Relaxed surfaces of TiN2Re4Os (P-3m1)

Miller indices refer to the conventional cell with roughly a = 2.8 Å, c = 14.1 Å. A slab's termination, or an adsorbate's site, needn't be the most stable one. Unless it was free, the lattice is the bulk crystal's, which may come from another functional.

A (0001) slab (4 N, 2 Os, 8 Re and 2 Ti atoms), relaxed in RPBE with the first 8 atoms held:
16
Lattice="2.8252 0 0 0 4.8934 0 0 0 29.0718" pbc="T T F"
Re 0 0 11.58
Re 1.413 2.447 11.58
Re 0 1.631 13.742
Re 1.413 4.078 13.742
Os 0 0 15.964
Os 1.413 2.447 15.964
Re 1.413 0.816 18.186
Re 0 3.262 18.186
N 1.413 0.855 7.753
Ti 0 0.05 8.727
Ti 1.413 2.44 8.794
N 0 1.643 10.194
N 1.413 4.072 10.226
Re 0 0.093 20.294
Re 1.413 2.455 20.421
N 0 3.419 21.435

A (0001) slab with S added as an adsorbate (8 N, 4 Os, 16 Re, 1 S and 4 Ti atoms), relaxed in RPBE with the first 22 atoms held:
33
Lattice="2.8252 4.8934 0 -2.8252 4.8934 0 0 0 29.0718" pbc="T T F"
N 0 3.419 6.387
N 0 8.313 6.387
Re -1.413 2.455 7.4
Re 1.413 2.455 7.4
Re 0 0.093 7.528
Re 0 4.986 7.528
Re 0 3.262 9.636
Re -1.413 5.709 9.636
Re 1.413 5.709 9.636
Re 0 8.156 9.636
Os 0 0 11.858
Os -1.413 2.447 11.858
Os 1.413 2.447 11.858
Os 0 4.893 11.858
Re 0 1.631 14.079
Re -1.413 4.078 14.079
Re 1.413 4.078 14.079
Re 0 6.525 14.079
Re 0 0 16.242
Re -1.413 2.447 16.242
Re 1.413 2.447 16.242
Re 0 4.893 16.242
N 0 1.647 17.58
N -1.423 4.064 17.586
N 1.423 4.064 17.586
N 0 6.541 17.624
Ti 0 4.948 19.027
Ti 0 0.028 19.122
Ti -1.409 7.341 19.078
Ti 1.409 7.341 19.078
N -1.378 5.726 20.009
N 1.378 5.726 20.009
S 0 8.154 20.814

A (0001) slab with S added as an adsorbate (8 N, 4 Os, 16 Re, 1 S and 4 Ti atoms), relaxed in RPBE with the first 26 atoms held:
33
Lattice="2.8252 4.8934 0 -2.8252 4.8934 0 0 0 29.0718" pbc="T T F"
N -1.413 5.749 6.503
N 1.413 5.749 6.503
Ti 0 0.05 7.477
Ti 0 4.944 7.477
Ti -1.413 7.334 7.544
Ti 1.413 7.334 7.544
N 0 1.643 8.944
N 0 6.536 8.944
N -1.413 4.072 8.976
N 1.413 4.072 8.976
Re 0 0 10.33
Re -1.413 2.447 10.33
Re 1.413 2.447 10.33
Re 0 4.893 10.33
Re 0 1.631 12.492
Re -1.413 4.078 12.492
Re 1.413 4.078 12.492
Re 0 6.525 12.492
Os 0 0 14.714
Os -1.413 2.447 14.714
Os 1.413 2.447 14.714
Os 0 4.893 14.714
Re 0 3.262 16.936
Re -1.413 5.709 16.936
Re 1.413 5.709 16.936
Re 0 8.156 16.936
Re -2.759 4.903 19.137
Re -0.066 4.903 19.137
Re -1.413 2.459 19.151
Re -1.413 7.296 19.153
N 0.027 3.271 20.243
N -0.027 8.165 20.243
S 1.413 5.7 20.849
